Relaxed structures: I4/mmm CaO2(001) on P42/mnm MgSb2O6(100)

4 cells of CaO2(001) on 1 of MgSb2O6(100), with [110] along [010]; the film is strained by +0.5% and +0.0% in the plane and +0.0% along its normal. The learned potential PET-MAD placed the film on the substrate, for up to three pairs of terminations. DFT then relaxed up to 6 Å on each side of the interface, with the rest of the substrate held and the rest of the film rigid, and the same atoms of each slab alone.

The interface (24 Ca, 8 Mg, 96 O and 16 Sb atoms), relaxed in r2SCAN+rVV10:
144
Lattice="4.6503 0 0 0 9.2538 0 0 0 53.76" pbc="T T F"
O 2.917 2.961 7.344
O 2.921 6.292 7.344
O 3.145 0 7.474
Mg 2.368 4.627 8.317
Sb 2.409 1.557 8.452
Sb 2.41 7.695 8.452
O 1.311 0 9.177
O 1.269 3.017 9.289
O 1.268 6.237 9.288
O 3.679 1.556 9.928
O 3.696 4.627 9.894
O 3.677 7.698 9.929
Mg 0.024 0 10.806
Sb 4.636 3.082 10.779
Sb 4.635 6.173 10.779
O 0.942 1.589 11.69
O 0.886 4.628 11.656
O 0.942 7.665 11.69
O 3.221 0.001 12.244
O 3.256 3.043 12.207
O 3.256 6.211 12.208
Sb 2.325 1.55 13.123
Mg 2.325 4.627 13.123
Sb 2.325 7.703 13.123
O 1.437 0 14.011
O 1.404 3.041 14.044
O 1.404 6.212 14.044
O 3.729 1.585 14.527
O 3.729 7.668 14.527
O 3.762 4.627 14.56
Mg 0 0 15.448
Sb 0 3.076 15.448
Sb 0 6.177 15.448
O 0.888 4.627 16.336
O 0.921 1.585 16.369
O 0.921 7.668 16.369
O 3.213 0 16.885
O 3.246 3.041 16.852
O 3.246 6.212 16.852
Sb 2.325 1.55 17.773
Mg 2.325 4.627 17.773
Sb 2.325 7.703 17.773
O 1.437 0 18.661
O 1.404 3.041 18.694
O 1.404 6.212 18.694
O 3.729 1.585 19.177
O 3.762 4.627 19.21
O 3.729 7.668 19.177
Mg 0 0 20.098
Sb 0 3.076 20.098
Sb 0 6.177 20.098
O 0.936 1.583 21.011
O 0.894 4.627 20.976
O 0.937 7.666 21.019
O 3.276 3.032 21.542
O 3.275 6.22 21.542
O 3.22 9.253 21.579
Sb 2.307 1.542 22.442
Mg 2.331 4.628 22.415
Sb 2.318 7.709 22.449
O 1.335 3.055 23.285
O 1.348 6.203 23.306
O 1.381 9.25 23.34
O 3.587 1.596 23.948
O 3.611 4.638 24.034
O 3.601 7.65 23.961
Sb 0.043 3.075 24.739
Sb 0.07 6.18 24.767
Mg 0.073 0.004 24.937
O 0.849 4.613 25.682
O 0.657 1.709 25.866
O 0.641 7.559 25.908
O 3.164 2.372 27.769
O 3.118 7.058 27.96
Ca 0.839 2.52 28.198
O 0.82 0.184 28.3
O 0.786 4.833 28.316
Ca 0.801 7.18 28.361
Ca 3.138 0.414 29.167
O 3.112 2.75 29.217
Ca 3.127 5.041 29.208
O 3.149 7.377 29.427
O 0.804 0.731 29.684
O 0.803 5.303 29.724
O 3.123 0.317 31.529
O 0.795 2.651 31.52
O 3.12 4.9 31.535
O 0.793 7.283 31.521
Ca 0.802 0.351 32.118
Ca 0.799 4.968 32.121
Ca 3.128 2.663 32.425
Ca 3.127 7.294 32.376
O 3.132 0.38 33.017
O 0.807 2.693 33.017
O 3.132 5.006 33.017
O 0.807 7.32 33.017
O 0.807 0.38 34.831
O 3.132 2.693 34.831
O 0.807 5.006 34.831
O 3.132 7.32 34.831
Ca 3.132 0.38 35.583
Ca 0.807 2.693 35.583
Ca 3.132 5.006 35.583
Ca 0.807 7.32 35.583
O 0.807 0.38 36.334
O 3.132 2.693 36.334
O 0.807 5.006 36.334
O 3.132 7.32 36.334
O 3.132 0.38 38.148
O 0.807 2.693 38.148
O 3.132 5.006 38.148
O 0.807 7.32 38.148
Ca 0.807 0.38 38.9
Ca 3.132 2.693 38.9
Ca 0.807 5.006 38.9
Ca 3.132 7.32 38.9
O 3.132 0.38 39.652
O 0.807 2.693 39.652
O 3.132 5.006 39.652
O 0.807 7.32 39.652
O 0.807 0.38 41.465
O 3.132 2.693 41.465
O 0.807 5.006 41.465
O 3.132 7.32 41.465
Ca 3.121 0.382 42.201
Ca 0.796 2.696 42.201
Ca 3.121 5.009 42.201
Ca 0.796 7.323 42.201
O 0.788 0.386 42.962
O 3.113 2.699 42.962
O 0.788 5.013 42.962
O 3.113 7.326 42.962
O 3.131 0.377 44.807
O 0.806 2.69 44.807
O 3.131 5.004 44.807
O 0.806 7.317 44.807
Ca 0.804 0.376 45.494
Ca 3.129 2.69 45.494
Ca 0.804 5.003 45.494
Ca 3.129 7.317 45.494
O 3.127 0.373 46.316
O 0.802 2.686 46.316
O 3.127 5 46.316
O 0.802 7.313 46.316

The strained slab of I4/mmm CaO2(001) alone (24 Ca and 48 O atoms), relaxed in r2SCAN+rVV10:
72
Lattice="4.6503 0 0 0 9.2538 0 0 0 32" pbc="T T F"
O 0.806 0.409 6.954
O 3.131 2.722 6.956
O 0.806 5.036 6.955
O 3.131 7.349 6.956
Ca 3.136 0.403 7.764
Ca 0.811 2.716 7.766
Ca 3.136 5.03 7.765
Ca 0.811 7.343 7.765
O 0.812 0.402 8.459
O 3.138 2.715 8.46
O 0.813 5.029 8.46
O 3.138 7.342 8.46
O 3.095 0.447 10.286
O 0.771 2.761 10.286
O 3.095 5.073 10.286
O 0.771 7.388 10.286
Ca 0.798 0.418 11.021
Ca 3.123 2.732 11.011
Ca 0.798 5.045 11.021
Ca 3.123 7.359 11.009
O 3.149 0.39 11.774
O 0.824 2.703 11.774
O 3.149 5.016 11.774
O 0.824 7.33 11.774
O 0.824 0.39 13.588
O 3.149 2.703 13.588
O 0.824 5.016 13.588
O 3.149 7.33 13.588
Ca 3.149 0.39 14.34
Ca 0.824 2.703 14.34
Ca 3.149 5.016 14.34
Ca 0.824 7.33 14.34
O 0.824 0.39 15.092
O 3.149 2.703 15.092
O 0.824 5.016 15.092
O 3.149 7.33 15.092
O 3.149 0.39 16.905
O 0.824 2.703 16.905
O 3.149 5.016 16.905
O 0.824 7.33 16.905
Ca 0.824 0.39 17.657
Ca 3.149 2.703 17.657
Ca 0.824 5.016 17.657
Ca 3.149 7.33 17.657
O 3.149 0.39 18.409
O 0.824 2.703 18.409
O 3.149 5.016 18.409
O 0.824 7.33 18.409
O 0.824 0.39 20.223
O 3.149 2.703 20.223
O 0.824 5.016 20.223
O 3.149 7.33 20.223
Ca 3.138 0.392 20.958
Ca 0.813 2.706 20.958
Ca 3.138 5.019 20.958
Ca 0.813 7.333 20.958
O 0.805 0.396 21.719
O 3.13 2.709 21.719
O 0.805 5.023 21.719
O 3.13 7.336 21.719
O 3.148 0.387 23.564
O 0.823 2.7 23.564
O 3.148 5.014 23.564
O 0.823 7.327 23.564
Ca 0.821 0.386 24.252
Ca 3.146 2.7 24.252
Ca 0.821 5.013 24.252
Ca 3.146 7.327 24.252
O 3.144 0.383 25.073
O 0.819 2.696 25.073
O 3.144 5.01 25.073
O 0.819 7.323 25.073
